Relaxed structures from a DFT study of these cases:
- the reaction Hf(NMe2)4 → Hf(NMe2)3* + NMe2* (Hf(NMe2)4 = tetrakis(dimethylamido)hafnium) at a full inhibitor layer of butanethiol (bound by BuSH → C4H9* + S* + ½ H2; 2.7 per nm²), less one molecule per cell, on bare W(110)
- tetrakis(dimethylamido)hafnium adsorbed on a full inhibitor layer of butanethiol (bound by BuSH → C4H9* + S* + ½ H2; 2.7 per nm²), less one molecule per cell, on bare W(110)
- the reaction Hf(NMe2)4 → C8H23HfN4* + H* (by C-H scission; Hf(NMe2)4 = tetrakis(dimethylamido)hafnium) at a full inhibitor layer of butanethiol (bound by BuSH → C4H9* + S* + ½ H2; 2.7 per nm²), less one molecule per cell, on bare W(110)
- the reaction Hf(NMe2)4 → Hf(NMe2)3* + NMe2* (Hf(NMe2)4 = tetrakis(dimethylamido)hafnium) at a full inhibitor layer of butanethiol (bound by BuSH → C4H9* + S* + ½ H2; 2.7 per nm²) on bare W(110)
- the reaction [S]* + Hf(NMe2)4 → NMe2* + [S]Hf(NMe2)3 (Hf(NMe2)4 = tetrakis(dimethylamido)hafnium) at a full inhibitor layer of butanethiol (bound by BuSH → C4H9* + S* + ½ H2; 2.7 per nm²), less one molecule per cell, on bare W(110)
- the reaction Hf(NMe2)4 → C8H23HfN4* + H* (by C-H scission; Hf(NMe2)4 = tetrakis(dimethylamido)hafnium) at a full inhibitor layer of butanethiol (bound by BuSH → C4H9* + S* + ½ H2; 2.7 per nm²) on bare W(110)
- tetrakis(dimethylamido)hafnium adsorbed on a full inhibitor layer of butanethiol (bound by BuSH → C4H9* + S* + ½ H2; 2.7 per nm²) on bare W(110)
- the reaction [S]* + Hf(NMe2)4 → NMe2* + [S]Hf(NMe2)3* (Hf(NMe2)4 = tetrakis(dimethylamido)hafnium) at a full inhibitor layer of butanethiol (bound by BuSH → C4H9* + S* + ½ H2; 2.7 per nm²) on bare W(110)

They can include metastable forms and reference structures, such as a clean host or a free molecule. Learned potentials proposed many of the starting structures, and made any amorphous part.

A slab (C20H51HfN4S3W84), relaxed in r2SCAN+rVV10 with the first 42 atoms held:
163
Lattice="12.9382 0 0 -5.9863 11.47 0 0 0 27.5" pbc="T T F"
W 3.862 0.273 6
W 11.586 0.819 6
W 6.373 1.365 6
W 1.159 1.912 6
W 8.883 2.458 6
W 3.669 3.004 6
W -1.545 3.55 6
W 6.179 4.096 6
W 0.965 4.643 6
W 8.69 5.189 6
W 3.476 5.735 6
W -1.738 6.281 6
W 5.986 6.827 6
W 0.772 7.374 6
W 8.497 7.92 6
W 3.283 8.466 6
W -1.931 9.012 6
W 5.793 9.558 6
W 0.579 10.104 6
W -4.635 10.651 6
W 3.09 11.197 6
W 0 0 8.235
W 7.724 0.546 8.235
W 2.51 1.092 8.235
W 10.235 1.639 8.235
W 5.021 2.185 8.235
W -0.193 2.731 8.235
W 7.531 3.277 8.235
W 2.317 3.823 8.235
W 10.042 4.37 8.235
W 4.828 4.916 8.235
W -0.386 5.462 8.235
W 7.338 6.008 8.235
W 2.124 6.554 8.235
W -3.09 7.101 8.235
W 4.635 7.647 8.235
W -0.579 8.193 8.235
W 7.145 8.739 8.235
W 1.931 9.285 8.235
W -3.283 9.832 8.235
W 4.441 10.378 8.235
W -0.772 10.924 8.235
W -1.556 3.554 10.393
W 5.967 6.839 10.432
W 3.883 0.265 10.487
W 11.593 0.822 10.481
W 6.382 1.368 10.473
W 1.163 1.895 10.472
W 8.876 2.456 10.479
W 3.663 2.986 10.494
W 6.173 4.097 10.488
W 0.973 4.633 10.468
W 8.677 5.208 10.475
W 3.468 5.727 10.476
W -1.75 6.284 10.497
W 0.774 7.365 10.481
W 8.488 7.923 10.486
W 3.278 8.461 10.468
W -1.95 8.999 10.495
W 5.806 9.573 10.472
W 0.582 10.11 10.45
W -4.621 10.67 10.524
W 3.101 11.198 10.47
W -0.27 2.798 12.573
W 2.317 3.81 12.637
W 10.053 4.294 12.586
W 4.787 4.889 12.612
W 7.246 6.05 12.646
W 4.625 7.681 12.65
W -0.56 8.218 12.644
W 7.107 8.709 12.624
W 1.941 9.213 12.619
W 4.476 10.434 12.629
W -0.725 10.859 12.609
W 0.079 0.036 12.745
W 7.803 0.499 12.652
W 2.675 1.058 12.728
W 10.247 1.642 12.693
W 7.52 3.318 12.677
W -0.434 5.462 12.653
W 2.132 6.527 12.719
W -3.319 9.785 12.743
W 5.054 2.214 12.756
W -3.138 7.053 12.752
H 6.789 1.957 13.777
S 1.057 2.005 14.334
C 9.495 0.356 14.415
S 8.61 5.023 14.356
S -1.345 6.875 14.448
C 2.885 7.834 14.39
C -5.076 9.91 14.395
H 0.263 11.287 14.42
H 1.681 5.924 14.556
H 2.445 8.854 14.643
H 8.424 0.173 14.704
H 3.227 1.019 14.667
H 10.582 2.298 14.661
H 3.964 7.92 14.715
H 7.196 9.052 14.711
H 7.23 10.8 14.707
H 4.011 10.854 14.709
C 4.227 1.608 14.757
H -2.876 9.672 14.762
H -1.19 10.361 15.013
H 3.89 2.553 15.213
C 2.18 6.767 15.204
C 10.043 1.493 15.273
C -3.85 9.899 15.305
C -0.45 11.124 15.308
H 3.919 5.6 15.641
N 4.993 0.884 15.741
H 9.205 2.058 15.697
H 1.291 7.186 15.684
H -3.694 10.896 15.727
H 11.882 0.576 15.869
H -4.012 7.863 15.977
H 0.211 10.651 16.041
H 6.769 3.253 16.08
H 1.906 4.15 16.063
C 3.045 5.986 16.181
C 11.037 1.083 16.347
H 6.157 4.886 16.287
C -3.921 8.86 16.421
H -0.91 3.002 16.5
C 6.554 4.02 16.837
C 2.275 4.844 16.827
H -1.796 8.681 16.798
H 3.419 6.682 16.941
H 10.557 0.346 17.003
H 8.098 9.045 16.99
H 2.276 1.673 17.144
C 11.527 2.279 17.15
H 7.512 4.324 17.285
C -2.711 8.934 17.341
H 1.407 5.213 17.38
H 2.906 4.278 17.514
H 10.691 2.791 17.635
Hf 5.182 1.556 17.693
H -2.598 9.944 17.75
N 5.621 3.523 17.832
H -0.705 1.976 17.924
H 1.648 0.336 18.12
C 2.201 1.289 18.168
H -2.804 8.238 18.175
H 1.418 10.08 18.212
H 4.862 5.421 18.372
H 8.86 0.651 18.508
H -0.327 10.268 18.451
N 6.747 0.6 18.551
H 1.581 2 18.735
N 3.51 1.127 18.769
H 8.064 2.204 18.826
C 5.296 4.519 18.826
C 0.653 10.642 18.771
C 8.01 1.131 19.016
H 6.192 4.837 19.38
H 4.576 4.121 19.545
H 0.768 10.384 19.834
C 3.424 0.593 20.11
H 8.146 0.969 20.095
H -3.058 11.08 20.126
H 4.422 0.473 20.54
H 2.849 1.256 20.774

A slab (C20H51HfN4S3W84), relaxed in r2SCAN+rVV10 with the first 42 atoms held:
163
Lattice="12.9382 0 0 -5.9863 11.47 0 0 0 27.5" pbc="T T F"
W 3.862 0.273 6
W 11.586 0.819 6
W 6.373 1.365 6
W 1.159 1.912 6
W 8.883 2.458 6
W 3.669 3.004 6
W -1.545 3.55 6
W 6.179 4.096 6
W 0.965 4.643 6
W 8.69 5.189 6
W 3.476 5.735 6
W -1.738 6.281 6
W 5.986 6.827 6
W 0.772 7.374 6
W 8.497 7.92 6
W 3.283 8.466 6
W -1.931 9.012 6
W 5.793 9.558 6
W 0.579 10.104 6
W -4.635 10.651 6
W 3.09 11.197 6
W 0 0 8.235
W 7.724 0.546 8.235
W 2.51 1.092 8.235
W 10.235 1.639 8.235
W 5.021 2.185 8.235
W -0.193 2.731 8.235
W 7.531 3.277 8.235
W 2.317 3.823 8.235
W 10.042 4.37 8.235
W 4.828 4.916 8.235
W -0.386 5.462 8.235
W 7.338 6.008 8.235
W 2.124 6.554 8.235
W -3.09 7.101 8.235
W 4.635 7.647 8.235
W -0.579 8.193 8.235
W 7.145 8.739 8.235
W 1.931 9.285 8.235
W -3.283 9.832 8.235
W 4.441 10.378 8.235
W -0.772 10.924 8.235
W 3.889 0.259 10.447
W -1.546 3.546 10.407
W 5.961 6.83 10.446
W 11.591 0.818 10.475
W 6.383 1.361 10.457
W 1.163 1.896 10.455
W 8.879 2.455 10.482
W 3.677 3 10.488
W 6.173 4.096 10.499
W 0.98 4.636 10.47
W 8.68 5.207 10.471
W 3.473 5.738 10.486
W -1.746 6.284 10.499
W 0.773 7.371 10.489
W 8.485 7.924 10.49
W 3.277 8.461 10.475
W -1.951 8.991 10.49
W 5.801 9.568 10.481
W 0.581 10.114 10.452
W -4.632 10.655 10.495
W 3.098 11.198 10.481
W 2.607 1.086 12.594
W -0.248 2.773 12.595
W 7.557 3.297 12.638
W 2.294 3.825 12.616
W 10.072 4.309 12.598
W 7.122 8.711 12.637
W 1.911 9.229 12.633
W 4.468 10.435 12.639
W -0.766 10.927 12.575
W 0.061 0.024 12.73
W 7.75 0.499 12.687
W 10.249 1.638 12.698
W 4.838 4.89 12.693
W -0.433 5.457 12.656
W 7.273 6.043 12.655
W 2.129 6.533 12.721
W -3.134 7.069 12.75
W 4.623 7.676 12.665
W -0.576 8.241 12.658
W -3.319 9.818 12.742
W 5.017 2.233 12.752
H 6.825 1.901 13.712
S 1.245 2.036 14.333
C 9.479 0.368 14.418
S 8.561 4.921 14.364
S -1.353 6.857 14.442
C 2.845 7.884 14.389
C -5.014 9.958 14.402
H 10.506 2.362 14.575
H 1.758 5.917 14.598
H 2.418 8.913 14.632
H -2.738 10.04 14.646
H 8.395 0.194 14.699
C 4.708 3.36 14.719
H 4.749 4.505 14.728
H 3.915 7.964 14.737
H 7.254 10.833 14.687
H 3.988 10.875 14.736
H 7.329 9.087 14.787
H 3.65 3.15 14.951
C 10.03 1.532 15.228
C 2.103 6.851 15.212
C -3.738 10.088 15.232
H 6.013 0.907 15.482
H 1.147 7.262 15.543
H -3.682 11.105 15.634
H 11.925 0.676 15.722
H 9.206 2.089 15.686
N 5.487 2.95 15.871
H -3.651 8.055 15.918
H 4.342 1.165 16.013
H 3.872 5.937 16.026
C 5.375 1.522 16.136
C 11.116 1.204 16.239
H -0.849 3.134 16.154
C -3.581 9.061 16.345
H 1.995 4.282 16.352
C 2.883 6.259 16.371
H -1.418 9.128 16.402
H 6.804 7.258 16.639
H 7.826 5.825 16.756
C -1.285 2.464 16.901
H 10.708 0.51 16.982
C 2.145 5.116 17.045
H -4.425 9.178 17.033
H 3.06 7.068 17.088
C -2.264 9.236 17.087
H 5.662 1.294 17.178
C 7.168 6.484 17.333
H 10.852 3.012 17.404
H 1.158 5.435 17.391
H -2.204 10.227 17.546
H 7.845 1.058 17.57
H -0.512 2.233 17.636
H 3.168 2.26 17.682
Hf 6.047 3.726 17.68
H 2.708 4.743 17.902
N 6.078 5.745 17.935
H -2.153 8.491 17.875
H 7.789 6.983 18.094
H 9.351 1.548 18.348
H 4.919 7.474 18.285
C 8.257 1.602 18.424
N 7.801 2.976 18.449
C 3.404 2.327 18.746
C 5.296 6.585 18.812
N 4.594 3.116 18.965
H 3.511 1.304 19.14
H 2.531 2.773 19.247
H 4.44 6.038 19.211
H 7.977 1.056 19.339
H 9.596 3.746 19.27
C 8.514 3.726 19.467
H 8.167 4.762 19.504
H 5.897 6.952 19.66
C 4.874 3.282 20.379
H 8.379 3.289 20.47
H 5.786 3.869 20.532
H 5.013 2.317 20.89
H 4.056 3.811 20.891

A slab (C20H51HfN4S3W84), relaxed in r2SCAN+rVV10 with the first 42 atoms held:
163
Lattice="12.9382 0 0 -5.9863 11.47 0 0 0 27.5" pbc="T T F"
W 3.862 0.273 6
W 11.586 0.819 6
W 6.373 1.365 6
W 1.159 1.912 6
W 8.883 2.458 6
W 3.669 3.004 6
W -1.545 3.55 6
W 6.179 4.096 6
W 0.965 4.643 6
W 8.69 5.189 6
W 3.476 5.735 6
W -1.738 6.281 6
W 5.986 6.827 6
W 0.772 7.374 6
W 8.497 7.92 6
W 3.283 8.466 6
W -1.931 9.012 6
W 5.793 9.558 6
W 0.579 10.104 6
W -4.635 10.651 6
W 3.09 11.197 6
W 0 0 8.235
W 7.724 0.546 8.235
W 2.51 1.092 8.235
W 10.235 1.639 8.235
W 5.021 2.185 8.235
W -0.193 2.731 8.235
W 7.531 3.277 8.235
W 2.317 3.823 8.235
W 10.042 4.37 8.235
W 4.828 4.916 8.235
W -0.386 5.462 8.235
W 7.338 6.008 8.235
W 2.124 6.554 8.235
W -3.09 7.101 8.235
W 4.635 7.647 8.235
W -0.579 8.193 8.235
W 7.145 8.739 8.235
W 1.931 9.285 8.235
W -3.283 9.832 8.235
W 4.441 10.378 8.235
W -0.772 10.924 8.235
W -1.55 3.549 10.435
W 0.576 10.113 10.449
W 3.884 0.273 10.456
W 11.585 0.828 10.476
W 6.383 1.369 10.451
W 1.163 1.908 10.477
W 8.886 2.456 10.49
W 3.668 2.993 10.466
W 6.167 4.08 10.496
W 0.966 4.638 10.469
W 8.681 5.195 10.492
W 3.473 5.737 10.483
W -1.75 6.28 10.495
W 5.978 6.836 10.458
W 0.775 7.369 10.484
W 8.483 7.926 10.482
W 3.284 8.46 10.474
W -1.947 8.997 10.476
W 5.809 9.561 10.466
W -4.629 10.661 10.484
W 3.094 11.192 10.465
W 7.791 0.489 12.635
W 2.578 1.126 12.608
W -0.253 2.755 12.635
W 2.317 3.858 12.631
W 4.794 4.906 12.601
W -0.435 5.465 12.649
W 7.145 8.706 12.649
W 1.907 9.216 12.636
W 4.465 10.411 12.625
W -0.727 10.937 12.561
W 10.253 1.615 12.693
W 7.502 3.233 12.654
W 10.023 4.308 12.661
W 7.339 6.031 12.676
W 2.118 6.546 12.732
W -3.114 7.131 12.7
W 4.622 7.69 12.657
W -0.579 8.247 12.656
W -3.31 9.854 12.727
W -5.961 11.458 12.68
W 5.056 2.173 12.82
C 9.478 0.301 14.386
S 1.406 2.344 14.373
S -1.412 6.844 14.429
C 2.823 7.875 14.423
C -4.978 10.041 14.404
S 8.362 4.605 14.486
H -2.69 10.248 14.548
H 3.866 10.697 14.552
H 8.384 0.177 14.657
H 1.753 5.919 14.664
H 3.899 7.946 14.748
H 2.407 8.904 14.663
H -5.666 10.913 14.665
N 5.256 2.426 14.804
H 4.227 4.265 14.818
H 7.419 9.169 14.843
H 10.862 1.865 15.071
C -3.678 10.28 15.169
H 6.122 0.577 15.301
C 2.079 6.855 15.266
C 10.154 1.124 15.5
C 4.852 3.634 15.479
H -3.656 11.328 15.485
H 1.118 7.271 15.582
C 5.86 1.524 15.77
H 5.724 4.223 15.808
H 6.14 7.455 15.818
H 5.519 10.982 15.828
H 9.391 1.707 16.026
H -3.328 8.337 16.039
H 3.837 5.955 16.102
H 6.764 1.975 16.21
H -0.953 4.787 16.286
H -1.217 9.651 16.273
C 10.938 0.217 16.45
H 4.235 3.415 16.363
H 10.64 3.668 16.388
C 2.859 6.302 16.45
C -3.364 9.383 16.359
H 1.889 4.363 16.496
H 5.152 1.328 16.588
H -0.345 1.563 16.813
Hf 8.405 5.285 16.886
C 6.294 7.712 16.87
H 6.57 8.777 16.923
C -1.738 4.418 16.959
C -2.038 9.81 16.979
H 4.24 11.078 17.021
H 3.053 7.136 17.134
H -4.176 9.476 17.089
C 2.11 5.193 17.173
H -2.061 10.873 17.233
C 11.898 0.938 17.382
N -2.608 5.493 17.404
H 5.337 7.603 17.399
N 7.31 6.871 17.455
H -1.121 6.971 17.528
H 1.159 5.56 17.566
H -1.261 3.91 17.809
H -1.812 9.256 17.889
H 12.487 0.223 17.962
H 2.69 4.801 18.012
H 11.373 1.58 18.091
N 7.675 3.806 18.076
H 9.469 2.719 18.211
C -1.888 6.492 18.153
H 5.772 4.678 18.293
H 8.004 1.734 18.35
H 5.793 2.914 18.437
H -2.565 7.271 18.506
C 8.453 2.707 18.607
C 6.352 3.832 18.668
C 7.51 7.152 18.867
H -1.382 6.052 19.026
H 7.899 8.168 19.029
H 8.23 6.452 19.312
H 6.572 7.054 19.433
H 8.52 2.755 19.704
H 6.408 3.913 19.764

A slab (C20H51HfN4S3W84), relaxed in r2SCAN+rVV10 with the first 42 atoms held:
163
Lattice="12.9382 0 0 -5.9863 11.47 0 0 0 27.5" pbc="T T F"
W 3.862 0.273 6
W 11.586 0.819 6
W 6.373 1.365 6
W 1.159 1.912 6
W 8.883 2.458 6
W 3.669 3.004 6
W -1.545 3.55 6
W 6.179 4.096 6
W 0.965 4.643 6
W 8.69 5.189 6
W 3.476 5.735 6
W -1.738 6.281 6
W 5.986 6.827 6
W 0.772 7.374 6
W 8.497 7.92 6
W 3.283 8.466 6
W -1.931 9.012 6
W 5.793 9.558 6
W 0.579 10.104 6
W -4.635 10.651 6
W 3.09 11.197 6
W 0 0 8.235
W 7.724 0.546 8.235
W 2.51 1.092 8.235
W 10.235 1.639 8.235
W 5.021 2.185 8.235
W -0.193 2.731 8.235
W 7.531 3.277 8.235
W 2.317 3.823 8.235
W 10.042 4.37 8.235
W 4.828 4.916 8.235
W -0.386 5.462 8.235
W 7.338 6.008 8.235
W 2.124 6.554 8.235
W -3.09 7.101 8.235
W 4.635 7.647 8.235
W -0.579 8.193 8.235
W 7.145 8.739 8.235
W 1.931 9.285 8.235
W -3.283 9.832 8.235
W 4.441 10.378 8.235
W -0.772 10.924 8.235
W 3.884 0.261 10.443
W -1.552 3.55 10.418
W 5.972 6.836 10.442
W 0.58 10.112 10.441
W 11.595 0.823 10.476
W 6.392 1.387 10.483
W 1.163 1.903 10.464
W 8.884 2.457 10.49
W 3.664 2.997 10.471
W 6.176 4.088 10.499
W 0.966 4.636 10.475
W 8.674 5.188 10.488
W 3.463 5.734 10.483
W -1.754 6.278 10.505
W 0.773 7.365 10.485
W 8.491 7.924 10.486
W 3.284 8.462 10.472
W -1.949 8.988 10.483
W 5.814 9.566 10.463
W -4.623 10.661 10.496
W 3.094 11.197 10.474
W 7.802 0.482 12.64
W 2.621 1.121 12.606
W -0.265 2.775 12.604
W 2.307 3.819 12.649
W 10.01 4.278 12.62
W 4.791 4.91 12.59
W 7.307 6.041 12.631
W 7.146 8.716 12.639
W 1.911 9.213 12.632
W 4.488 10.421 12.623
W -0.724 10.932 12.563
W 0.058 0.019 12.717
W 10.25 1.625 12.69
W 5.049 2.154 12.709
W -0.438 5.462 12.669
W 2.121 6.53 12.734
W -3.116 7.095 12.748
W 4.625 7.698 12.65
W -0.57 8.25 12.651
W -3.309 9.83 12.736
W 7.466 3.282 12.812
C 9.529 0.278 14.391
S 1.253 2.1 14.351
C 2.848 7.873 14.401
C -4.972 10.001 14.412
N 6.016 2.777 14.517
S 8.543 4.904 14.468
S -1.347 6.892 14.452
H -2.69 10.256 14.549
H 3.925 10.667 14.529
H 5.335 4.828 14.638
H 1.767 5.909 14.631
H 2.412 8.893 14.65
H 8.454 0.122 14.684
H 3.929 7.964 14.719
H 7.265 10.865 14.671
H 7.426 9.128 14.848
H 6.612 0.833 15.1
H 10.986 1.756 15.109
C 5.44 3.9 15.247
C 2.143 6.826 15.244
C -3.675 10.255 15.176
C 10.231 1.06 15.523
H -3.671 11.299 15.504
C 6.334 1.781 15.556
H 1.205 7.231 15.633
H 4.474 3.634 15.687
H 3.966 5.94 15.908
H 6.334 7.266 15.929
H 5.485 10.83 15.867
H 9.493 1.678 16.043
H -3.329 8.308 16.023
H 6.113 4.235 16.053
H 5.449 1.596 16.181
H 7.144 2.151 16.199
H 10.794 3.723 16.237
H -0.736 4.757 16.157
H -1.194 9.574 16.222
H 2.127 4.234 16.273
C 3.002 6.215 16.342
C -3.343 9.351 16.351
C 10.946 0.101 16.482
C -1.504 4.38 16.845
H -0.249 1.326 16.856
Hf 8.728 5.327 16.939
C -1.996 9.746 16.946
C 2.352 5.013 17.009
C 6.475 7.557 16.975
H 6.615 8.649 17.003
H 4.204 11.011 17.047
H 3.205 6.999 17.081
H -4.137 9.45 17.099
H -1.989 10.807 17.211
C 11.947 0.756 17.422
N -2.276 5.458 17.439
H 1.412 5.29 17.493
H 5.545 7.339 17.523
H -1.019 3.758 17.611
H -0.719 6.86 17.593
N 7.597 6.86 17.558
H 3.006 4.579 17.769
H -1.767 9.175 17.845
H 12.478 0.001 18.007
H 11.466 1.436 18.127
N 7.979 3.817 18.083
H 9.77 2.726 18.21
C -1.46 6.348 18.224
H 8.305 1.735 18.295
H 6.08 2.919 18.347
H 6.078 4.69 18.328
C 8.748 2.699 18.589
C 6.643 3.814 18.651
H -2.074 7.112 18.705
C 7.816 7.21 18.948
H -0.913 5.803 19.008
H 8.105 8.265 19.064
H 8.619 6.601 19.384
H 6.915 7.037 19.554
H 8.797 2.711 19.689
H 6.681 3.818 19.75

A slab (C12H27S3W84), relaxed in r2SCAN+rVV10 with the first 42 atoms held:
126
Lattice="12.9382 0 0 -5.9863 11.47 0 0 0 25" pbc="T T F"
W 3.862 0.273 6
W 11.586 0.819 6
W 6.373 1.365 6
W 1.159 1.912 6
W 8.883 2.458 6
W 3.669 3.004 6
W -1.545 3.55 6
W 6.179 4.096 6
W 0.965 4.643 6
W 8.69 5.189 6
W 3.476 5.735 6
W -1.738 6.281 6
W 5.986 6.827 6
W 0.772 7.374 6
W 8.497 7.92 6
W 3.283 8.466 6
W -1.931 9.012 6
W 5.793 9.558 6
W 0.579 10.104 6
W -4.635 10.651 6
W 3.09 11.197 6
W 0 0 8.235
W 7.724 0.546 8.235
W 2.51 1.092 8.235
W 10.235 1.639 8.235
W 5.021 2.185 8.235
W -0.193 2.731 8.235
W 7.531 3.277 8.235
W 2.317 3.823 8.235
W 10.042 4.37 8.235
W 4.828 4.916 8.235
W -0.386 5.462 8.235
W 7.338 6.008 8.235
W 2.124 6.554 8.235
W -3.09 7.101 8.235
W 4.635 7.647 8.235
W -0.579 8.193 8.235
W 7.145 8.739 8.235
W 1.931 9.285 8.235
W -3.283 9.832 8.235
W 4.441 10.378 8.235
W -0.772 10.924 8.235
W 3.879 0.247 10.448
W -1.547 3.547 10.413
W 5.97 6.839 10.435
W 11.591 0.823 10.481
W 6.379 1.375 10.464
W 1.165 1.899 10.47
W 8.874 2.457 10.485
W 3.67 2.995 10.477
W 6.179 4.107 10.486
W 0.975 4.634 10.471
W 8.681 5.204 10.482
W 3.471 5.731 10.485
W -1.747 6.282 10.501
W 0.774 7.368 10.49
W 8.488 7.925 10.487
W 3.277 8.464 10.475
W -1.947 8.99 10.49
W 5.802 9.57 10.475
W 0.581 10.114 10.458
W -4.63 10.66 10.5
W 3.097 11.202 10.481
W 2.621 1.086 12.617
W 5.064 2.19 12.624
W -0.248 2.782 12.601
W 10.062 4.299 12.606
W 4.806 4.881 12.619
W 4.628 7.68 12.649
W 7.125 8.713 12.629
W 1.918 9.222 12.643
W 4.468 10.437 12.637
W -0.746 10.927 12.587
W 0.063 0.028 12.73
W 7.762 0.532 12.668
W 10.24 1.636 12.709
W 7.513 3.294 12.687
W 2.334 3.805 12.659
W -0.424 5.452 12.658
W 7.268 6.054 12.652
W 2.136 6.526 12.727
W -3.125 7.077 12.744
W -0.568 8.243 12.662
W -3.309 9.815 12.747
S 1.22 2.01 14.341
C 9.439 0.365 14.41
S 8.536 4.916 14.368
S -1.346 6.856 14.44
C 2.905 7.84 14.388
C -5.02 9.951 14.396
H 10.577 2.287 14.634
H 1.76 5.898 14.586
H 8.352 0.216 14.691
H 3.988 7.943 14.698
H 2.459 8.849 14.66
H -2.75 9.972 14.672
H 7.26 10.828 14.693
H 3.93 10.856 14.713
H 7.307 9.079 14.76
C 2.246 6.756 15.22
C -3.753 10.037 15.245
C 10.016 1.495 15.254
H 4.062 5.697 15.605
H 9.198 2.087 15.673
H 1.361 7.153 15.726
H -3.676 11.043 15.669
H 11.817 0.505 15.848
H -3.723 7.985 15.873
H 2.212 4.088 16.079
C 3.179 6.02 16.17
C 11.017 1.083 16.323
H -0.837 2.956 16.344
C -3.649 8.975 16.334
H -1.489 9.008 16.464
C 2.512 4.824 16.83
H 3.528 6.734 16.925
H 10.514 0.41 17.027
C 11.598 2.288 17.048
H -4.514 9.086 16.997
C -2.355 9.103 17.124
H 1.616 5.124 17.38
H 10.811 2.859 17.545
H 3.189 4.33 17.527
H -2.295 10.073 17.624
H -0.612 1.986 17.802
H -2.281 8.324 17.884

A slab (C14H33NS2W84), relaxed in r2SCAN+rVV10 with the first 42 atoms held:
134
Lattice="12.9382 0 0 -5.9863 11.47 0 0 0 27.5" pbc="T T F"
W 3.862 0.273 6
W 11.586 0.819 6
W 6.373 1.365 6
W 1.159 1.912 6
W 8.883 2.458 6
W 3.669 3.004 6
W -1.545 3.55 6
W 6.179 4.096 6
W 0.965 4.643 6
W 8.69 5.189 6
W 3.476 5.735 6
W -1.738 6.281 6
W 5.986 6.827 6
W 0.772 7.374 6
W 8.497 7.92 6
W 3.283 8.466 6
W -1.931 9.012 6
W 5.793 9.558 6
W 0.579 10.104 6
W -4.635 10.651 6
W 3.09 11.197 6
W 0 0 8.235
W 7.724 0.546 8.235
W 2.51 1.092 8.235
W 10.235 1.639 8.235
W 5.021 2.185 8.235
W -0.193 2.731 8.235
W 7.531 3.277 8.235
W 2.317 3.823 8.235
W 10.042 4.37 8.235
W 4.828 4.916 8.235
W -0.386 5.462 8.235
W 7.338 6.008 8.235
W 2.124 6.554 8.235
W -3.09 7.101 8.235
W 4.635 7.647 8.235
W -0.579 8.193 8.235
W 7.145 8.739 8.235
W 1.931 9.285 8.235
W -3.283 9.832 8.235
W 4.441 10.378 8.235
W -0.772 10.924 8.235
W 3.865 0.258 10.458
W 11.582 0.823 10.474
W 6.368 1.366 10.459
W 1.161 1.914 10.486
W 8.878 2.444 10.475
W 3.687 3.02 10.489
W -1.555 3.549 10.461
W 6.18 4.089 10.465
W 0.979 4.644 10.464
W 8.688 5.201 10.466
W 3.472 5.729 10.46
W -1.742 6.278 10.485
W 5.97 6.805 10.482
W 0.765 7.378 10.49
W 8.495 7.94 10.465
W 3.283 8.461 10.479
W -1.936 9.003 10.485
W 5.802 9.565 10.466
W 0.578 10.113 10.47
W -4.629 10.662 10.483
W 3.089 11.192 10.482
W 2.584 1.118 12.648
W 5.061 2.188 12.612
W -0.188 2.701 12.639
W 7.546 3.273 12.592
W 10.011 4.316 12.63
W 7.355 5.995 12.602
W 4.657 7.668 12.594
W -0.606 8.234 12.649
W 7.14 8.695 12.628
W 4.418 10.344 12.641
W -0.763 10.939 12.6
W 7.74 0.507 12.664
W 10.259 1.623 12.719
W 2.346 3.902 12.664
W -0.377 5.45 12.655
W 2.06 6.558 12.668
W -3.117 7.102 12.68
W 1.899 9.227 12.7
W -3.299 9.83 12.746
W -5.963 11.442 12.658
W 4.824 4.911 12.879
C -5.024 10.014 14.35
C 9.441 0.335 14.396
S 1.474 2.414 14.401
S -2.054 5.736 14.401
H 10.59 2.256 14.623
C 1.737 8.063 14.604
H -2.756 10.008 14.648
H -5.666 10.907 14.645
H 8.343 0.205 14.669
H 2.098 6.98 14.673
H 7.284 9.139 14.7
H 3.905 10.815 14.707
N 5.007 5.137 14.857
H 7.132 5.19 14.868
H -0.458 7.942 14.925
H 2.57 8.562 15.13
C 10.031 1.452 15.246
C -3.768 10.058 15.217
H 2.97 5.033 15.38
C 6.27 5.357 15.538
C 0.489 8.119 15.49
H 9.222 2.045 15.681
H -3.683 11.047 15.678
H 11.844 0.469 15.804
C 3.942 5.167 15.85
H -3.818 7.985 15.757
H 6.331 6.384 15.925
H 0.388 9.132 15.894
H 0.579 6.088 16.161
C 11.046 1.034 16.298
H -0.822 2.915 16.325
C -3.695 8.95 16.262
H 6.392 4.659 16.379
H 3.952 6.12 16.4
H 4.087 4.358 16.578
C 0.531 7.085 16.615
H -2.692 8.949 16.695
H 10.558 0.349 17.001
C 11.629 2.236 17.029
H 7.185 9.093 16.959
H -1.58 6.949 17.065
H 1.475 7.223 17.157
C -4.736 9.124 17.36
H 10.846 2.795 17.548
C -0.641 7.157 17.581
H -0.565 1.93 17.766
H -4.611 10.08 17.874
H -0.716 8.148 18.038
H 8.287 8.329 18.103
H -0.534 6.426 18.384

A molecule (C6H18HfN3S, net moment 1 μB), relaxed in r2SCAN+rVV10:
29
C6H18HfN3S
S -0.152 1.115 -2.932
Hf -0.071 0.192 -0.797
C 2.718 -0.779 0.276
N 1.904 0.315 -0.2
C 2.636 1.563 -0.227
H 3.082 -0.592 1.297
H 2.153 -1.712 0.277
H 3.602 -0.917 -0.361
H 3.532 1.478 -0.857
H 2.967 1.854 0.78
H 2.022 2.364 -0.64
C -1.009 2.843 0.479
N -1.253 1.422 0.374
C -2.39 1.007 1.163
H -1.892 3.416 0.165
H -0.179 3.143 -0.162
H -0.778 3.133 1.514
H -2.562 -0.065 1.062
H -2.242 1.237 2.228
H -3.302 1.53 0.845
C -1.245 -2.658 -1.649
N -0.727 -1.711 -0.686
C -0.678 -2.25 0.658
H -1.265 -2.209 -2.641
H -0.624 -3.565 -1.693
H -2.266 -2.974 -1.392
H -0.28 -1.506 1.366
H -1.673 -2.54 1.026
H -0.029 -3.135 0.726
